Relaxed point defects in Cd2Si2As3P (C2)

Each is one defect in a periodic cell, named by the atoms that it adds and removes. Nearby atoms may have rearranged, and its site needn't be the most stable one. Unless it was free, the lattice is the bulk crystal's, which may come from another functional.

One interstitial Ni atom (As18Cd12NiP6Si12, charge +2, atomic moments summing to 1.7 μB), relaxed in HSE06:
49
Lattice="-3.3871 8.8229 -5.1611 3.3871 8.8229 5.1611 5.4693 0 -10.3205" pbc="T T T"
As 3.157 4.469 -11.75
As 3.163 10.382 -11.831
Cd 1.215 8.801 -11.041
Cd 3.77 6.154 -9.764
Cd 3.594 11.805 -9.663
Ni 1.815 4.396 -9.142
As 1.551 7.365 -8.817
Si 5.9 3.029 -8.408
Si 5.958 8.9 -8.353
Si 5.915 14.794 -8.345
P 4.037 9.979 -7.875
P 3.999 4.177 -7.798
P 4.098 15.97 -7.763
Si 2.245 8.859 -7.093
Si 2.304 14.794 -7.125
Si 2.297 2.95 -6.994
As 0.479 4.46 -6.671
As 6.535 7.384 -6.652
As 0.465 10.329 -6.644
Cd 4.609 11.533 -6.044
Cd 4.537 5.856 -5.868
Cd -1.523 8.805 -5.806
As 2.751 1.719 -5.067
As 2.741 7.658 -5.14
As 2.811 13.532 -5.119
Cd 0.896 5.889 -4.451
Cd 7.002 8.819 -4.5
Cd 0.887 11.753 -4.459
As 4.985 4.469 -3.65
As -1.115 7.386 -3.626
As 5.025 10.384 -3.62
Si 3.195 3.02 -3.159
Si 3.186 8.917 -3.204
Si 3.094 14.816 -3.165
P 1.35 4.185 -2.581
P 1.371 10.087 -2.583
P 1.299 15.967 -2.528
Si -0.483 8.959 -1.991
Si -0.469 3.029 -1.913
Si -0.507 14.773 -1.925
As 3.904 7.442 -1.483
Cd 1.931 5.854 -0.729
Cd 1.851 11.752 -0.699
As 0.17 7.753 -0.064
As 0.002 1.759 -0.005
As 0.021 13.534 0.02
Cd 4.215 8.826 0.743
As 2.258 4.474 1.5
As 2.245 10.394 1.531

One interstitial Ni atom (As18Cd12NiP6Si12, charge +1, atomic moments summing to 1 μB), loosely relaxed in HSE06:
49
Lattice="-3.3871 8.8229 -5.1611 3.3871 8.8229 5.1611 5.4693 0 -10.3205" pbc="T T T"
As 3.235 4.461 -11.826
As 3.186 10.333 -11.806
Cd 1.167 8.825 -11.024
As 5.458 13.536 -10.315
Ni 3.659 3.097 -9.68
Cd 3.602 5.975 -9.636
Cd 3.607 11.759 -9.628
As 1.585 7.422 -8.83
Si 5.924 8.914 -8.359
Si 5.893 14.79 -8.369
Si 5.954 3.011 -8.348
P 4.072 4.16 -7.697
P 4.081 10.06 -7.741
P 4.076 15.95 -7.731
Si 2.221 3.002 -7.056
Si 2.24 8.914 -7.125
Si 2.243 14.775 -7.14
As 0.435 4.468 -6.66
As 6.593 7.429 -6.655
As 0.442 10.36 -6.638
Cd -1.429 8.663 -5.895
Cd 4.543 11.752 -5.875
Cd 4.589 5.952 -5.825
As 2.692 7.673 -5.176
As 2.721 13.535 -5.184
As 2.704 1.754 -5.127
Cd 0.871 5.874 -4.474
Cd 7.007 8.823 -4.459
Cd 0.864 11.769 -4.446
As 4.993 4.453 -3.69
As -1.132 7.38 -3.63
As 4.993 10.346 -3.626
Si 3.193 3.015 -3.203
Si 3.168 8.887 -3.218
Si 3.195 14.762 -3.227
P 1.38 4.2 -2.599
P 1.349 10.064 -2.583
P 1.345 15.905 -2.624
Si -0.431 3.02 -2
Si -0.475 8.899 -1.948
Si -0.483 14.774 -1.944
As 3.85 7.412 -1.511
Cd 1.862 5.875 -0.708
Cd 1.832 11.756 -0.699
As 0.101 1.759 -0.044
As 0.028 7.667 0.004
Cd 4.232 8.802 0.693
As 2.251 4.482 1.497
As 2.255 10.348 1.485

One interstitial Ni atom (As18Cd12NiP6Si12), loosely relaxed in HSE06:
49
Lattice="-3.3871 8.8229 -5.1611 3.3871 8.8229 5.1611 5.4693 0 -10.3205" pbc="T T T"
As 3.217 4.498 -11.837
As 3.171 10.387 -11.82
Cd 1.175 8.856 -11.024
As 5.415 13.606 -10.324
Cd 3.612 5.896 -9.628
Cd 3.586 11.782 -9.623
As 1.613 7.437 -8.845
Si 5.924 3.055 -8.374
Si 5.922 8.925 -8.37
Si 5.949 14.819 -8.367
P 4.091 4.204 -7.751
P 4.092 10.084 -7.753
P 4.113 15.95 -7.721
Si 2.253 3 -7.17
Si 2.26 8.923 -7.135
Si 2.262 14.797 -7.132
As 0.456 4.479 -6.715
As 6.567 7.402 -6.694
As 0.468 10.382 -6.682
Cd 4.548 5.899 -5.88
Cd -1.513 8.838 -5.884
Cd 4.613 11.784 -5.882
As 2.717 1.809 -5.182
As 2.698 7.664 -5.191
As 2.744 13.557 -5.185
Cd 0.84 5.881 -4.455
Cd 7.163 8.721 -4.516
Cd 0.9 11.779 -4.475
As 5.159 10.312 -3.764
As 4.99 4.498 -3.683
As -1.123 7.462 -3.658
Si 3.195 3.042 -3.231
Si 3.223 8.909 -3.235
Si 3.189 14.82 -3.243
P 1.361 4.194 -2.593
P 1.351 10.033 -2.638
P 1.358 15.979 -2.612
Ni 3.34 11.103 -2.531
Si -0.465 3.037 -1.959
Si -0.469 14.81 -1.995
Si -0.481 8.955 -1.924
As 3.857 7.421 -1.524
Cd 1.855 5.896 -0.716
Cd 1.718 11.803 -0.615
As 0.021 1.804 -0.009
As 0.003 7.683 -0.003
Cd 4.258 8.852 0.654
As 2.275 4.477 1.477
As 2.262 10.358 1.509

One interstitial Ni atom (As18Cd12NiP6Si12, charge -1, atomic moments summing to 0.4 μB), loosely relaxed in HSE06:
49
Lattice="-3.3871 8.8229 -5.1611 3.3871 8.8229 5.1611 5.4693 0 -10.3205" pbc="T T T"
As 3.219 4.467 -11.823
As 3.166 10.32 -11.809
Cd 1.124 8.825 -11.04
As 5.435 7.628 -10.323
Cd 3.634 11.743 -9.64
Cd 3.646 5.794 -9.525
Ni 3.85 2.98 -9.083
As 1.622 7.39 -8.874
Si 5.907 8.918 -8.4
Si 5.892 14.789 -8.372
Si 5.955 3.101 -8.265
P 4.055 15.956 -7.789
P 4.094 10.073 -7.719
P 4.262 4.345 -7.434
Si 2.355 3.074 -7.269
Si 2.235 8.909 -7.169
Si 2.246 14.773 -7.122
As 6.647 7.495 -6.676
As 0.43 10.362 -6.709
Cd -1.529 8.768 -5.872
Cd 4.672 11.727 -5.777
Cd 4.657 6.163 -5.635
As 2.667 1.812 -5.255
As 2.552 7.639 -5.201
As 2.763 13.535 -5.19
Cd 0.77 5.782 -4.56
Cd 7.029 8.928 -4.471
Cd 0.92 11.738 -4.494
As 5.019 4.452 -3.671
As -1.153 7.383 -3.67
As -1.072 13.269 -3.656
As 4.907 10.262 -3.621
Si 3.175 3.013 -3.285
Si 3.064 8.779 -3.211
Si 3.189 14.788 -3.241
P 1.348 4.174 -2.645
P 1.292 10.003 -2.607
P 1.357 15.96 -2.626
Si -0.471 3.005 -2.026
Si -0.518 8.87 -1.956
Si -0.465 14.797 -1.977
As 3.85 13.236 -1.614
As 3.766 7.316 -1.502
Cd 1.834 11.75 -0.793
Cd 1.786 5.794 -0.691
As 0.092 1.866 -0.035
As 0.006 13.555 -0.024
Cd 4.235 8.823 0.624
As 2.228 10.359 1.423

One interstitial Ni atom (As18Cd12NiP6Si12, charge -2), relaxed in HSE06:
49
Lattice="-3.3871 8.8229 -5.1611 3.3871 8.8229 5.1611 5.4693 0 -10.3205" pbc="T T T"
As 3.167 10.285 -11.833
Cd 0.983 8.973 -10.931
As 5.483 1.805 -10.287
Cd 3.592 11.796 -9.707
Cd 3.935 5.92 -9.512
As 1.63 7.388 -8.896
Si 5.986 3.04 -8.332
Si 5.96 8.903 -8.348
Si 5.924 14.819 -8.333
Si 2.06 3.682 -8.22
P 4.051 9.994 -7.873
P 4.091 15.981 -7.698
P 4.237 4.178 -7.639
Si 2.245 14.789 -7.164
Si 2.259 8.825 -7.15
As 0.474 4.405 -6.629
As 6.59 7.387 -6.648
As 0.491 10.297 -6.625
As 6.473 13.329 -6.596
Cd -1.55 8.794 -5.869
Cd 4.418 11.56 -5.938
Cd 4.6 5.866 -5.76
As 2.59 2.015 -5.288
As 2.628 13.585 -5.206
As 2.709 7.628 -5.146
Ni 4.908 13.824 -4.727
Cd 7.025 8.824 -4.457
Cd 0.944 11.684 -4.451
Cd 0.894 5.791 -4.432
As -1.086 7.391 -3.66
As 4.955 10.258 -3.699
As 4.952 4.392 -3.616
As -1.029 13.251 -3.623
Si 3.137 2.873 -3.22
Si 3.174 8.853 -3.175
Si 3.275 14.706 -3.191
P 1.404 15.948 -2.608
P 1.362 4.133 -2.518
P 1.381 10.056 -2.532
Si -0.458 8.898 -1.959
Si -0.418 14.813 -1.96
Si -0.535 3.072 -1.885
As 3.861 7.403 -1.454
Cd 1.949 5.794 -0.661
Cd 1.878 11.737 -0.615
As 0.159 7.695 -0.028
As 0.017 13.58 0.014
Cd 4.439 8.904 0.728
As 2.294 10.342 1.58

One interstitial Ni atom (As18Cd12NiP6Si12, charge +4), loosely relaxed in HSE06:
49
Lattice="-3.3871 8.8229 -5.1611 3.3871 8.8229 5.1611 5.4693 0 -10.3205" pbc="T T T"
As 3.172 4.482 -11.781
As 3.232 10.287 -11.745
Cd 1.193 8.8 -11.027
As 5.416 1.807 -10.319
As 5.444 13.529 -10.295
Cd 3.606 5.924 -9.636
Cd 3.62 11.732 -9.576
Ni 3.698 2.418 -8.851
As 1.59 7.403 -8.849
Si 5.953 14.762 -8.358
Si 6.025 2.939 -8.275
Si 5.912 8.889 -8.347
P 4.155 4.227 -7.756
P 4.067 10.022 -7.721
P 4.09 15.883 -7.695
Si 2.183 8.9 -7.132
Si 2.224 14.725 -7.149
Si 2.259 3.012 -6.998
As 6.584 7.378 -6.672
As 0.362 10.339 -6.635
Cd 4.498 11.808 -5.964
Cd -1.563 8.69 -5.873
Cd 4.61 5.932 -5.743
As 2.684 7.653 -5.201
As 2.655 13.504 -5.186
As 2.722 1.724 -5.124
Cd 0.836 5.814 -4.454
Cd 0.853 11.699 -4.456
Cd 7.012 8.628 -4.444
As 4.968 4.392 -3.687
As -1.108 7.426 -3.65
As 4.93 10.432 -3.726
Si 3.176 14.762 -3.259
Si 3.14 2.997 -3.194
Si 3.155 8.81 -3.201
P 1.342 4.192 -2.558
P 1.407 10.075 -2.573
P 1.333 15.896 -2.607
Si -0.515 3.043 -1.981
Si -0.422 8.892 -1.938
Si -0.47 14.726 -1.943
As 3.859 7.404 -1.484
As 3.808 13.303 -1.518
Cd 1.84 5.859 -0.686
Cd 1.808 11.747 -0.67
As 0.023 7.656 0.005
Cd 4.242 8.789 0.721
As 2.263 4.454 1.486
As 2.262 10.343 1.488
